Relaxed point defects in CdSc2O4 (Fd-3m)

Each is one defect in a periodic cell, named by the atoms that it adds and removes. Nearby atoms may have rearranged, and its site needn't be the most stable one. Unless it was free, the lattice is the bulk crystal's, which may come from another functional.

O in place of one Cd atom (Cd11O49Sc24, charge +1, atomic moments summing to 0.9 μB), loosely relaxed in r2SCAN:
84
Lattice="-8.9974 -4.4987 4.4987 -4.4987 4.4987 8.9974 -4.4987 8.9974 -4.4987" pbc="T T T"
Sc -4.456 6.598 -2.285
O -6.521 6.952 -2.165
O -11.053 4.295 -0.182
O -4.579 6.966 -0.231
O -6.543 8.899 -0.233
Sc -2.431 2.218 0.024
Sc -9.026 4.515 -0.002
Sc -6.727 6.758 -0.021
O -4.455 2.091 0.142
O -6.858 4.677 0.123
O -8.813 6.637 0.103
O -12.925 5.657 1.089
Cd -7.84 10.119 1.099
Cd -7.903 1.074 1.17
O -13.658 4.835 1.901
O -4.45 0.114 2.121
O -11.361 2.062 2.137
O -2.496 2.101 2.114
O -8.838 4.657 2.1
O -6.855 6.634 2.066
Sc -2.425 0.007 2.217
Sc -6.757 4.526 2.243
Sc -9.026 6.759 2.219
Sc -4.598 2.249 2.264
Sc -11.233 8.973 2.272
O -6.672 2.396 2.406
O -4.642 4.354 2.376
O -11.054 6.943 2.422
O -9.1 8.881 2.381
O -9.092 -0.265 2.5
Cd -10.124 3.415 3.335
Cd -5.708 -1.178 3.425
Cd -5.626 7.852 3.376
O -11.077 -0.219 4.401
O -4.668 2.356 4.36
O -6.611 4.364 4.361
O -9.092 6.873 4.359
O -11.059 8.87 4.388
Sc -6.766 2.267 4.526
Sc -4.493 4.444 4.492
Sc -11.225 6.746 4.452
Sc -8.945 8.962 4.465
Sc -9 0.08 4.57
Sc -13.48 4.545 4.597
O -11.402 4.625 4.623
O -13.348 6.61 4.629
O -8.826 11.087 4.648
O -9.176 -2.5 4.74
O -6.925 0.145 4.655
O -8.9 2.099 4.651
O -6.835 9.099 4.683
Cd -12.386 1.125 5.591
Cd -7.868 5.604 5.646
Cd -12.341 10.128 5.624
O -8.867 0.129 6.637
O -6.909 2.126 6.624
O -13.368 4.622 6.594
O -4.371 4.587 6.615
O -11.373 6.574 6.592
O -8.82 9.095 6.633
Sc -11.243 4.478 6.739
Sc -8.999 2.239 6.789
Sc -13.459 6.775 6.758
Sc -15.739 8.956 6.782
O -11.124 2.36 6.884
O -9.158 4.345 6.896
O -15.57 6.844 6.881
O -13.606 8.861 6.871
O -6.568 6.829 6.964
Cd -10.191 7.868 7.85
Cd -10.148 -1.169 7.857
Cd -5.636 3.355 7.921
O -9.163 2.368 8.882
O -11.177 4.318 8.852
O -13.584 6.871 8.866
Sc -11.256 2.196 8.988
Sc -9.096 4.467 8.997
Sc -15.703 6.763 9
O -11.401 0.103 9.128
O -6.995 4.617 9.124
O -13.383 2.074 9.16
O -11.418 2.074 11.11
Sc -13.489 2.153 11.178
Sc -15.688 4.454 11.258

O in place of one Cd atom (Cd11O49Sc24, charge -1, atomic moments summing to 0.9 μB), loosely relaxed in r2SCAN:
84
Lattice="-8.9974 -4.4987 4.4987 -4.4987 4.4987 8.9974 -4.4987 8.9974 -4.4987" pbc="T T T"
Sc -2.284 4.448 -2.204
Sc -4.493 6.794 -2.231
Sc -6.728 8.982 -2.239
O -6.622 6.866 -2.078
O -11.208 5.13 -0.272
O -4.634 6.9 -0.105
O -6.633 8.882 -0.1
Sc -2.186 2.208 0.026
Sc -8.916 4.547 0.023
Sc -6.73 6.789 0.037
O -6.892 4.641 0.141
O -4.36 2.097 0.153
O -8.82 6.631 0.153
O -11.305 4.22 0.719
Cd -7.899 1.136 1.139
Cd -7.887 10.16 1.15
O -4.393 0.119 2.125
O -11.386 2.031 2.147
O -2.414 2.09 2.125
O -8.833 4.65 2.114
O -6.89 6.61 2.129
Sc -4.507 2.225 2.252
Sc -6.747 4.513 2.269
Sc -9.056 6.77 2.261
O -9.155 -0.146 2.371
O -6.622 2.399 2.384
O -13.701 4.315 2.447
O -4.645 4.355 2.378
O -11.076 6.961 2.431
O -9.129 8.892 2.415
Cd -10.172 3.408 3.333
Cd -5.662 -1.171 3.405
Cd -5.616 7.862 3.363
O -9.166 -2.072 4.314
O -11.121 -0.164 4.381
O -4.648 2.4 4.362
O -6.613 4.373 4.36
Sc -11.286 6.764 4.438
O -9.161 6.889 4.383
O -11.141 8.891 4.379
Sc -8.993 -0.042 4.495
Sc -6.771 2.253 4.501
Sc -13.508 4.53 4.458
Sc -4.518 4.511 4.475
Sc -9.053 8.985 4.535
O -6.885 0.162 4.629
O -8.876 2.138 4.613
O -11.403 4.661 4.644
O -8.857 11.09 4.646
O -13.399 6.648 4.676
O -6.908 9.082 4.656
Cd -12.365 1.118 5.621
Cd -7.89 5.628 5.622
Cd -12.398 10.159 5.631
O -8.865 0.178 6.599
O -6.895 2.146 6.604
O -4.336 4.613 6.579
O -13.379 4.679 6.636
O -11.417 6.643 6.622
O -8.882 9.126 6.63
Sc -6.758 -0.019 6.74
Sc -9.002 2.271 6.72
Sc -11.26 4.536 6.733
Sc -13.497 6.766 6.765
O -11.124 2.424 6.859
O -9.156 4.382 6.893
O -6.612 6.846 6.898
O -13.668 8.891 6.929
O -15.64 6.958 6.965
Cd -10.083 -1.156 7.789
Cd -5.599 3.384 7.884
Cd -10.107 7.849 7.889
O -9.163 2.393 8.84
O -11.134 4.388 8.85
O -13.687 6.949 8.894
Sc -11.278 2.288 8.953
Sc -9.005 4.5 9.014
Sc -15.768 6.606 9.033
O -11.378 0.141 9.059
O -13.369 2.104 9.123
O -6.904 4.602 9.145
O -11.372 2.122 11.034
Sc -11.244 0.019 11.086
Sc -13.483 2.235 11.293

O in place of one Cd atom (Cd11O49Sc24, charge -3, atomic moments summing to 0.9 μB), relaxed in r2SCAN:
84
Lattice="-8.9974 -4.4987 4.4987 -4.4987 4.4987 8.9974 -4.4987 8.9974 -4.4987" pbc="T T T"
Sc -4.602 6.81 -2.383
Sc -6.718 8.886 -2.375
O -6.812 6.715 -1.759
O -10.979 4.352 -0.181
O -4.61 6.925 -0.13
O -6.594 8.899 -0.126
Sc -2.216 2.337 0.013
Sc -8.963 4.543 0.001
O -4.412 2.201 0.163
O -6.826 4.655 0.247
O -8.829 6.633 0.22
Sc -6.682 6.821 0.192
Cd -7.819 1.151 1.143
Cd -7.823 10.146 1.158
O -4.37 0.13 2.066
O -11.41 2.149 2.092
O -2.394 2.096 2.106
O -8.823 4.609 2.141
Sc -11.244 0.07 2.246
Sc -11.23 8.949 2.247
Sc -4.466 2.236 2.267
Sc -6.734 4.493 2.309
O -6.871 6.601 2.253
Sc -9.054 6.711 2.281
O -9.114 -0.081 2.383
O -6.58 2.391 2.438
O -13.702 4.326 2.41
O -4.604 4.364 2.425
O -11.057 6.932 2.441
O -9.103 8.848 2.355
Cd -5.571 -1.145 3.416
Cd -10.156 3.38 3.356
Cd -5.549 7.909 3.401
O -9.179 -2.007 4.324
O -11.052 8.864 4.345
O -11.1 -0.035 4.354
O -4.603 2.396 4.385
O -6.56 4.362 4.42
Sc -13.481 4.541 4.385
O -9.093 6.891 4.389
Sc -8.917 9.02 4.443
O -8.646 11.066 4.432
Sc -8.967 -0.003 4.504
Sc -6.719 2.257 4.545
Sc -4.444 4.512 4.526
Sc -11.213 6.771 4.461
O -6.853 0.161 4.629
O -8.833 2.156 4.634
O -11.364 4.654 4.635
O -13.32 6.653 4.636
O -6.804 9.143 4.652
O -10.769 11.72 5.4
Cd -12.394 1.159 5.63
Cd -12.372 10.125 5.554
Cd -7.825 5.654 5.653
O -8.852 0.173 6.624
O -6.871 2.126 6.624
O -13.341 4.664 6.587
O -4.32 4.666 6.616
O -11.343 6.628 6.607
O -8.859 9.174 6.557
Sc -8.973 2.273 6.743
Sc -11.254 4.516 6.717
Sc -13.449 6.777 6.733
O -9.146 4.387 6.847
Sc -15.699 9.033 6.819
O -11.101 2.406 6.883
O -15.528 6.917 6.855
O -6.597 6.969 6.864
O -13.572 8.889 6.873
Cd -10.103 -1.157 7.838
Cd -5.581 3.427 7.895
Cd -10.138 7.969 7.855
O -9.148 2.445 8.832
O -11.12 4.385 8.831
O -13.521 6.907 8.842
Sc -9.001 4.587 8.946
O -6.965 4.848 8.936
Sc -11.223 2.27 9.004
Sc -15.654 6.824 9.009
O -11.336 0.155 9.133
O -13.324 2.116 9.151
O -11.35 2.153 11.105
Sc -13.476 2.28 11.317

O in place of one Sc atom (Cd12O49Sc23, charge +1), loosely relaxed in r2SCAN:
84
Lattice="-8.9974 -4.4987 4.4987 -4.4987 4.4987 8.9974 -4.4987 8.9974 -4.4987" pbc="T T T"
Sc -4.473 6.873 -2.154
O -6.567 6.934 -2.102
O -6.591 8.885 -0.154
O -11.169 4.297 -0.115
O -4.632 6.895 -0.142
Sc -2.265 2.263 -0.015
Sc -9.044 4.516 0.042
Sc -6.784 6.774 0.011
O -4.37 2.106 0.116
O -6.897 4.66 0.116
O -8.865 6.592 0.106
Cd -7.896 1.091 1.116
Cd -12.323 5.695 1.128
Cd -7.872 10.149 1.114
O -4.353 0.132 2.104
O -11.452 2.071 2.081
O -2.403 2.135 2.097
O -8.864 4.634 2.095
O -6.865 6.606 2.09
O -9.195 8.828 2.126
Sc -4.518 2.255 2.246
Sc -6.766 4.508 2.243
Sc -2.254 0.049 2.251
O -6.629 2.386 2.35
Sc -8.957 6.836 2.327
O -9.148 -0.162 2.397
O -13.61 4.389 2.369
O -4.648 4.357 2.381
O -11.132 6.961 2.466
Cd -10.131 3.364 3.325
Cd -5.622 -1.107 3.391
Cd -5.603 7.827 3.359
O -11.178 -0.136 4.29
O -4.668 2.381 4.333
O -6.609 4.349 4.347
O -9.166 6.672 4.325
O -9.16 -2.107 4.374
Sc -6.785 2.265 4.445
Sc -9.057 0.006 4.508
Sc -4.504 4.479 4.488
Sc -13.509 4.554 4.526
Sc -11.129 6.618 4.52
O -6.946 0.146 4.586
O -8.898 2.109 4.63
O -11.396 4.591 4.639
O -13.306 6.644 4.642
O -10.74 9.129 4.63
O -9.065 10.881 4.639
O -6.653 9.156 4.66
O -9.415 9.339 4.85
Cd -12.372 1.112 5.631
Cd -7.874 5.597 5.629
Cd -12.505 10.285 5.822
O -9.087 9.153 6.365
Sc -6.663 0.019 6.608
O -8.841 0.131 6.62
O -6.9 2.102 6.573
O -13.354 4.644 6.6
O -4.372 4.601 6.629
O -11.369 6.581 6.606
Sc -6.701 8.941 6.628
Sc -9.005 2.223 6.743
Sc -13.469 6.759 6.737
Sc -11.255 4.449 6.764
Sc -15.769 8.963 6.767
O -11.116 2.358 6.905
O -9.144 4.33 6.904
O -15.593 6.869 6.884
O -6.609 6.861 6.878
O -13.649 8.848 6.897
Cd -5.735 3.415 7.794
Cd -10.11 -1.13 7.873
Cd -10.232 7.789 7.953
O -9.125 2.367 8.858
O -11.111 4.336 8.865
O -13.622 6.894 8.851
Sc -11.253 2.215 9.016
Sc -9.009 4.489 8.993
Sc -15.679 6.627 8.958
O -6.889 4.634 9.138
O -11.388 0.109 9.154
O -13.344 2.082 9.16
O -11.378 2.084 11.131
Sc -13.483 2.224 11.267

O in place of one Sc atom (Cd12O49Sc23, charge -1), loosely relaxed in r2SCAN:
84
Lattice="-8.9974 -4.4987 4.4987 -4.4987 4.4987 8.9974 -4.4987 8.9974 -4.4987" pbc="T T T"
Sc -4.514 6.699 -2.303
Sc -6.736 8.995 -2.229
Sc -2.37 4.468 -2.135
O -6.619 6.895 -2.121
O -4.307 4.755 -1.886
O -11.114 4.343 -0.144
O -4.636 6.951 -0.097
O -6.588 8.849 -0.146
Sc -9.007 4.456 0.016
Sc -6.716 6.718 -0.041
Sc -2.216 2.233 0.06
O -8.841 6.545 0.06
O -4.34 2.096 0.165
O -6.914 4.606 0.153
Cd -7.902 1.117 1.145
Cd -7.844 10.162 1.077
Cd -12.343 5.611 1.156
O -9.247 8.804 1.887
O -4.361 0.147 2.13
O -11.353 2.053 2.052
O -8.877 4.667 2.118
O -6.884 6.606 2.052
Sc -8.983 6.863 2.123
O -2.383 2.115 2.156
Sc -6.78 4.508 2.245
Sc -4.503 2.264 2.252
Sc -11.193 9.038 2.286
O -9.188 -0.145 2.375
O -6.619 2.4 2.376
O -13.63 4.386 2.411
O -4.652 4.383 2.382
O -11.06 6.865 2.433
Cd -10.163 3.38 3.334
Cd -5.564 7.783 3.264
Cd -5.619 -1.098 3.425
O -4.652 2.427 4.344
O -6.615 4.385 4.349
O -8.803 7.054 4.34
O -11.355 8.834 4.289
O -9.102 -2.12 4.377
O -11.074 -0.171 4.432
Sc -8.987 0.014 4.492
Sc -6.764 2.253 4.489
Sc -13.472 4.506 4.476
Sc -4.497 4.509 4.491
Sc -11.286 6.876 4.512
O -8.503 8.501 4.513
O -6.938 0.182 4.579
O -8.883 2.145 4.624
O -11.345 4.688 4.636
O -7.046 8.807 4.641
O -13.35 6.621 4.653
O -8.823 11.331 4.689
Cd -12.391 1.123 5.578
Cd -12.375 10.132 5.634
Cd -7.791 5.57 5.717
O -8.873 0.165 6.574
O -6.912 2.157 6.587
O -13.349 4.649 6.619
O -4.365 4.652 6.595
O -11.386 6.621 6.606
Sc -9.014 2.24 6.74
Sc -11.238 4.515 6.73
Sc -13.514 6.746 6.764
O -11.131 2.402 6.884
O -9.142 4.377 6.896
O -15.617 6.886 6.876
O -13.648 8.844 6.896
O -6.608 6.864 6.958
Cd -10.079 -1.088 7.875
Cd -5.632 3.363 7.868
Cd -10.147 7.827 7.902
O -9.156 2.402 8.857
O -11.113 4.38 8.858
O -13.683 6.835 8.855
Sc -11.249 2.272 8.998
Sc -8.997 4.502 9.023
Sc -15.865 6.765 8.97
O -11.383 0.154 9.135
O -13.364 2.129 9.145
O -6.892 4.635 9.154
O -11.383 2.126 11.114
Sc -11.247 0.021 11.244
Sc -13.5 2.268 11.265

O in place of one Sc atom (Cd12O49Sc23, charge -3), loosely relaxed in r2SCAN:
84
Lattice="-8.9974 -4.4987 4.4987 -4.4987 4.4987 8.9974 -4.4987 8.9974 -4.4987" pbc="T T T"
Sc -4.45 6.686 -2.3
Sc -6.695 9.018 -2.232
O -6.568 6.915 -2.102
O -11.037 4.398 -0.156
O -4.625 6.908 -0.104
O -6.592 8.849 -0.143
Sc -2.213 2.267 0.007
Sc -8.954 4.47 -0.007
Sc -6.708 6.74 0.011
O -6.825 4.624 0.14
O -8.794 6.541 0.061
O -4.333 2.115 0.155
Cd -7.902 1.134 1.125
Cd -12.342 5.562 1.129
Cd -7.82 10.137 1.144
O -9.178 8.734 1.923
O -8.797 4.573 2.048
O -4.338 0.134 2.127
O -11.314 2.133 2.139
O -2.356 2.128 2.126
O -6.847 6.584 2.104
Sc -6.729 4.489 2.24
Sc -4.466 2.25 2.257
Sc -8.985 6.776 2.276
Sc -11.146 9.005 2.313
O -9.073 -0.161 2.413
O -6.574 2.371 2.389
O -13.626 4.393 2.428
O -4.595 4.36 2.381
O -11.13 6.884 2.382
Cd -10.087 3.46 3.385
Cd -5.638 7.864 3.373
Cd -5.588 -1.098 3.479
O -9.174 6.427 4.235
O -11.967 8.809 4.295
O -10.465 8.825 4.333
O -9.099 -2.132 4.369
O -11.046 -0.163 4.392
O -4.6 2.405 4.353
O -6.553 4.354 4.356
Sc -8.971 0.011 4.497
Sc -6.716 2.248 4.506
Sc -13.468 4.488 4.505
Sc -4.459 4.503 4.492
Sc -11.153 6.809 4.502
O -6.895 0.177 4.63
O -8.828 2.152 4.636
O -11.394 4.622 4.665
O -13.398 6.545 4.659
O -6.603 9.194 4.702
O -8.741 11.445 4.718
Cd -12.345 1.118 5.564
Cd -7.823 5.634 5.638
Cd -12.495 10.309 5.807
O -8.897 0.183 6.549
O -6.872 2.134 6.618
O -13.328 4.626 6.635
O -4.332 4.647 6.597
O -11.366 6.612 6.611
Sc -8.983 2.246 6.743
Sc -11.229 4.507 6.735
Sc -13.482 6.733 6.733
Sc -6.767 9.002 6.693
Sc -15.724 9 6.773
O -11.1 2.391 6.887
O -9.118 4.368 6.909
O -15.586 6.904 6.877
O -6.562 6.858 6.905
O -13.633 8.835 6.877
O -8.738 9.206 6.921
Cd -10.088 7.869 7.831
Cd -10.027 -1.109 7.883
Cd -5.598 3.364 7.883
O -13.578 6.894 8.823
O -9.145 2.431 8.856
O -11.099 4.378 8.865
Sc -11.24 2.267 8.997
Sc -8.985 4.525 9.003
Sc -15.763 6.69 9.006
O -11.343 0.154 9.132
O -13.328 2.109 9.14
O -6.88 4.647 9.146
O -11.334 2.13 11.115
Sc -13.458 2.266 11.261

O in place of one Sc atom (Cd12O49Sc23, charge -5), relaxed in r2SCAN:
84
Lattice="-8.9974 -4.4987 4.4987 -4.4987 4.4987 8.9974 -4.4987 8.9974 -4.4987" pbc="T T T"
Sc -4.468 6.711 -2.273
Sc -6.707 9.041 -2.19
O -6.605 6.916 -2.108
O -11.037 4.376 -0.156
O -4.668 6.863 -0.089
O -6.63 8.833 -0.122
Sc -2.213 2.304 0.046
Sc -8.935 4.456 -0.015
O -8.784 6.461 0.03
Sc -6.764 6.736 0.019
O -4.327 2.14 0.189
O -6.791 4.619 0.161
Cd -12.424 5.513 1.068
Cd -7.886 1.172 1.172
Cd -7.837 10.135 1.223
O -9.326 8.682 1.331
O -8.754 4.509 1.985
O -6.894 6.627 2.141
O -4.331 0.188 2.164
O -11.332 2.158 2.166
O -2.322 2.17 2.162
Sc -4.436 2.297 2.299
Sc -6.748 4.525 2.273
O -11.21 6.786 2.277
O -9.131 -0.13 2.38
O -6.547 2.409 2.412
O -4.582 4.407 2.41
Sc -9.049 6.874 2.369
Sc -11.127 8.954 2.368
O -13.651 4.377 2.455
Cd -10.069 3.615 3.425
Cd -5.638 7.86 3.412
Cd -5.52 -1.02 3.626
O -9.747 8.266 3.743
O -9.315 5.85 4.175
O -12.165 8.683 4.167
O -9.133 -2.082 4.364
O -11.116 -0.13 4.363
O -4.58 2.448 4.382
O -6.527 4.389 4.391
Sc -11.125 6.874 4.438
Sc -9.023 0.112 4.472
O -7.021 0.248 4.521
Sc -6.714 2.261 4.536
Sc -4.442 4.531 4.517
Sc -13.507 4.456 4.557
O -8.835 2.244 4.66
O -11.506 4.516 4.739
O -13.459 6.461 4.709
O -6.628 9.213 4.701
O -8.763 11.462 4.731
Cd -12.322 1.172 5.612
Cd -7.849 5.692 5.644
Cd -12.272 10.135 5.655
O -8.976 0.25 6.474
O -6.849 2.13 6.647
O -4.317 4.681 6.629
O -11.351 6.628 6.595
Sc -11.221 4.526 6.747
O -13.333 4.618 6.701
Sc -13.475 6.736 6.728
Sc -6.809 9.02 6.686
Sc -8.96 2.263 6.78
Sc -15.682 9.041 6.788
O -11.084 2.411 6.948
O -15.601 6.916 6.892
O -6.584 6.874 6.91
O -13.615 8.833 6.862
O -8.795 9.211 6.858
O -9.104 4.392 6.967
Cd -5.606 3.405 7.888
Cd -10.081 7.862 7.856
Cd -9.869 -1.021 7.975
O -13.582 6.864 8.823
O -9.113 2.449 8.913
O -11.085 4.408 8.913
Sc -15.767 6.713 9.029
Sc -11.196 2.298 9.059
Sc -8.977 4.531 9.052
O -11.33 0.189 9.164
O -13.305 2.139 9.169
O -6.866 4.68 9.176
O -11.333 2.169 11.172
Sc -13.447 2.305 11.283

O in place of one Sc atom (Cd12O49Sc23, charge -2, atomic moments summing to 0.9 μB), loosely relaxed in r2SCAN:
84
Lattice="-8.9974 -4.4987 4.4987 -4.4987 4.4987 8.9974 -4.4987 8.9974 -4.4987" pbc="T T T"
Sc -4.501 6.699 -2.309
Sc -6.732 9.009 -2.247
O -6.625 6.914 -2.115
O -11.08 4.427 -0.156
O -4.65 6.934 -0.111
O -6.62 8.869 -0.145
Sc -2.248 2.274 0.017
Sc -9.004 4.518 -0.002
Sc -6.727 6.747 -0.021
O -4.368 2.108 0.145
O -6.882 4.643 0.125
O -8.831 6.614 0.121
Cd -7.95 1.126 1.119
Cd -7.841 10.178 1.119
Cd -12.352 5.602 1.153
O -9.228 8.832 2.004
O -4.37 0.147 2.124
O -2.397 2.128 2.122
O -11.372 2.153 2.137
O -8.844 4.657 2.095
O -6.854 6.594 2.079
Sc -4.509 2.259 2.244
Sc -6.759 4.498 2.212
Sc -8.962 6.835 2.223
Sc -11.214 9.031 2.312
O -9.1 -0.152 2.436
O -6.619 2.385 2.374
O -13.656 4.415 2.422
O -4.635 4.367 2.372
O -11.083 6.885 2.425
Cd -5.625 -1.098 3.432
Cd -10.13 3.436 3.369
Cd -5.659 7.868 3.365
O -8.525 7.805 4.158
O -4.644 2.412 4.343
O -6.599 4.364 4.33
O -11.402 8.819 4.302
O -9.129 -2.122 4.382
O -11.079 -0.151 4.399
O -9.167 6.554 4.441
Sc -9.005 0.011 4.503
Sc -6.757 2.236 4.488
Sc -13.506 4.496 4.498
Sc -4.486 4.513 4.483
Sc -11.364 6.849 4.513
O -6.924 0.169 4.624
O -8.871 2.152 4.636
O -11.399 4.672 4.648
O -13.419 6.609 4.661
O -6.504 9.252 4.724
O -8.793 11.378 4.701
Cd -12.386 1.127 5.563
Cd -12.371 10.157 5.637
Cd -7.708 5.455 5.799
O -8.885 0.17 6.593
O -6.916 2.167 6.598
O -13.363 4.652 6.619
O -4.374 4.657 6.59
O -11.417 6.624 6.619
Sc -9.024 2.242 6.746
Sc -11.275 4.519 6.738
Sc -6.802 9.023 6.708
Sc -13.526 6.758 6.784
O -11.136 2.398 6.882
O -9.169 4.364 6.909
O -15.614 6.924 6.882
O -6.593 6.889 6.908
O -13.651 8.877 6.877
O -8.782 9.219 6.92
Cd -10.126 7.871 7.839
Cd -10.107 -1.093 7.869
Cd -5.616 3.359 7.883
O -9.166 2.408 8.859
O -11.132 4.379 8.862
O -13.603 6.949 8.851
Sc -11.267 2.272 8.995
Sc -9.02 4.507 9.024
Sc -15.804 6.732 9.013
O -11.385 0.158 9.131
O -13.362 2.113 9.14
O -6.913 4.652 9.129
O -11.376 2.139 11.109
Sc -11.252 0.025 11.263
Sc -13.485 2.28 11.261

O in place of one Sc atom (Cd12O49Sc23, charge -4, atomic moments summing to 0.9 μB), relaxed in r2SCAN:
84
Lattice="-8.9974 -4.4987 4.4987 -4.4987 4.4987 8.9974 -4.4987 8.9974 -4.4987" pbc="T T T"
Sc -4.464 6.679 -2.29
Sc -6.688 9.005 -2.219
O -6.593 6.893 -2.114
O -11.032 4.415 -0.152
O -4.635 6.861 -0.093
O -6.615 8.816 -0.135
Sc -2.189 2.273 0.01
Sc -8.949 4.479 -0.016
Sc -6.721 6.725 0.002
O -8.798 6.547 0.087
O -4.31 2.114 0.159
O -6.824 4.61 0.15
Cd -7.875 1.145 1.121
Cd -12.356 5.562 1.139
Cd -7.821 10.114 1.171
O -9.218 8.756 1.962
O -4.323 0.15 2.137
O -11.323 2.128 2.148
O -2.33 2.133 2.131
O -8.788 4.584 2.057
O -6.849 6.584 2.11
Sc -4.443 2.259 2.26
Sc -6.726 4.495 2.252
Sc -9.003 6.797 2.291
O -9.079 -0.162 2.362
O -6.551 2.378 2.39
O -4.58 4.367 2.385
O -11.117 6.869 2.372
Sc -11.211 9.012 2.413
O -13.621 4.376 2.451
Cd -10.113 3.497 3.376
Cd -5.641 7.848 3.396
Cd -5.57 -1.095 3.484
O -12.431 8.573 4.078
O -9.211 6.485 4.255
O -9.083 -2.12 4.356
O -11.05 -0.161 4.353
Sc -8.958 0.048 4.446
O -4.577 2.406 4.362
O -6.538 4.366 4.364
O -10.439 8.943 4.417
Sc -6.696 2.241 4.516
Sc -13.465 4.445 4.543
Sc -4.436 4.507 4.498
Sc -11.212 6.915 4.509
O -6.895 0.188 4.613
O -8.807 2.2 4.59
O -11.404 4.626 4.687
O -13.513 6.432 4.728
O -6.624 9.208 4.686
O -8.737 11.48 4.737
Cd -12.308 1.11 5.577
Cd -7.841 5.654 5.611
Cd -12.214 10.087 5.587
O -8.989 0.247 6.431
O -6.882 2.146 6.622
O -4.312 4.65 6.6
O -11.39 6.632 6.625
Sc -8.991 2.259 6.719
Sc -11.218 4.533 6.744
O -13.31 4.6 6.686
Sc -13.505 6.724 6.745
Sc -6.772 8.991 6.676
Sc -15.676 9.019 6.768
O -11.096 2.413 6.895
O -9.108 4.391 6.912
O -6.556 6.85 6.895
O -15.603 6.916 6.896
O -13.597 8.851 6.879
O -8.738 9.197 6.921
Cd -10.079 7.858 7.841
Cd -9.978 -1.096 7.894
Cd -5.585 3.361 7.873
O -13.588 6.899 8.848
O -9.099 2.421 8.86
O -11.064 4.382 8.884
Sc -11.188 2.264 9.009
Sc -8.95 4.499 9.013
Sc -15.766 6.711 9.019
O -11.337 0.162 9.138
O -13.303 2.109 9.139
O -6.851 4.651 9.154
O -11.327 2.142 11.121
Sc -13.445 2.264 11.251

Cd in place of one O atom (Cd13O47Sc24, charge +2), loosely relaxed in r2SCAN:
84
Lattice="-8.9974 -4.4987 4.4987 -4.4987 4.4987 8.9974 -4.4987 8.9974 -4.4987" pbc="T T T"
Sc -4.464 6.751 -2.197
Sc -6.745 9.011 -2.195
O -6.571 6.902 -2.085
O -11.102 4.41 -0.056
O -4.583 6.922 -0.121
O -6.554 8.884 -0.114
Sc -2.292 2.291 -0.013
Sc -8.956 4.54 0.048
Sc -6.681 6.761 0.005
O -4.355 2.068 0.155
O -6.857 4.66 0.169
Cd -13.263 4.827 0.238
O -8.791 6.65 0.202
Cd -7.842 1.108 1.117
Cd -7.837 10.132 1.149
Cd -11.52 5.964 1.957
O -4.318 0.102 2.122
O -11.371 2.126 2.125
O -2.378 2.104 2.112
O -6.763 6.621 2.142
O -8.819 4.698 2.166
Sc -4.476 2.213 2.272
Sc -6.688 4.48 2.264
Sc -8.749 6.813 2.309
O -9.148 -0.134 2.363
O -6.59 2.383 2.367
O -4.605 4.324 2.433
O -13.555 4.407 2.394
O -9.17 8.861 2.382
Cd -5.601 -1.159 3.396
Cd -10.095 3.378 3.4
Cd -5.55 7.914 3.437
O -9.174 -2.103 4.322
O -11.132 -0.134 4.349
O -11.115 8.861 4.324
Sc -6.775 2.215 4.429
O -4.65 2.351 4.389
O -6.598 4.328 4.38
O -9.125 6.942 4.369
Sc -9.009 -0.032 4.486
Sc -13.447 4.542 4.537
Sc -4.487 4.454 4.536
Sc -9.004 9.065 4.493
O -6.899 0.101 4.627
O -8.876 2.073 4.62
O -6.904 9.166 4.623
O -8.861 11.217 4.635
O -11.329 4.697 4.677
O -13.293 6.65 4.704
Sc -11.186 6.811 4.738
Cd -7.875 5.606 5.62
Cd -12.378 1.108 5.653
Cd -12.347 10.132 5.658
O -6.967 2.024 6.528
O -8.868 0.102 6.596
O -13.326 4.662 6.638
O -8.873 9.166 6.592
Sc -6.779 0.026 6.715
Sc -9.067 2.216 6.721
O -4.357 4.619 6.722
O -11.354 6.622 6.726
Sc -6.754 9.003 6.742
Sc -11.232 4.48 6.806
Sc -13.49 6.762 6.813
Sc -15.69 9.011 6.753
O -11.129 2.383 6.907
O -9.116 4.329 6.897
O -15.581 6.903 6.926
O -6.63 6.901 6.866
O -13.609 8.885 6.942
Cd -5.782 3.209 7.713
Cd -10.099 -1.159 7.894
Cd -10.06 7.912 7.943
O -9.107 2.351 8.845
O -11.063 4.325 8.89
O -13.617 6.922 8.911
Sc -11.224 2.214 9.02
Sc -8.959 4.454 9.007
Sc -15.693 6.751 9.032
O -13.34 2.068 9.142
O -6.774 4.618 9.138
O -11.373 0.102 9.178
O -11.384 2.104 11.118
Sc -13.508 2.291 11.204
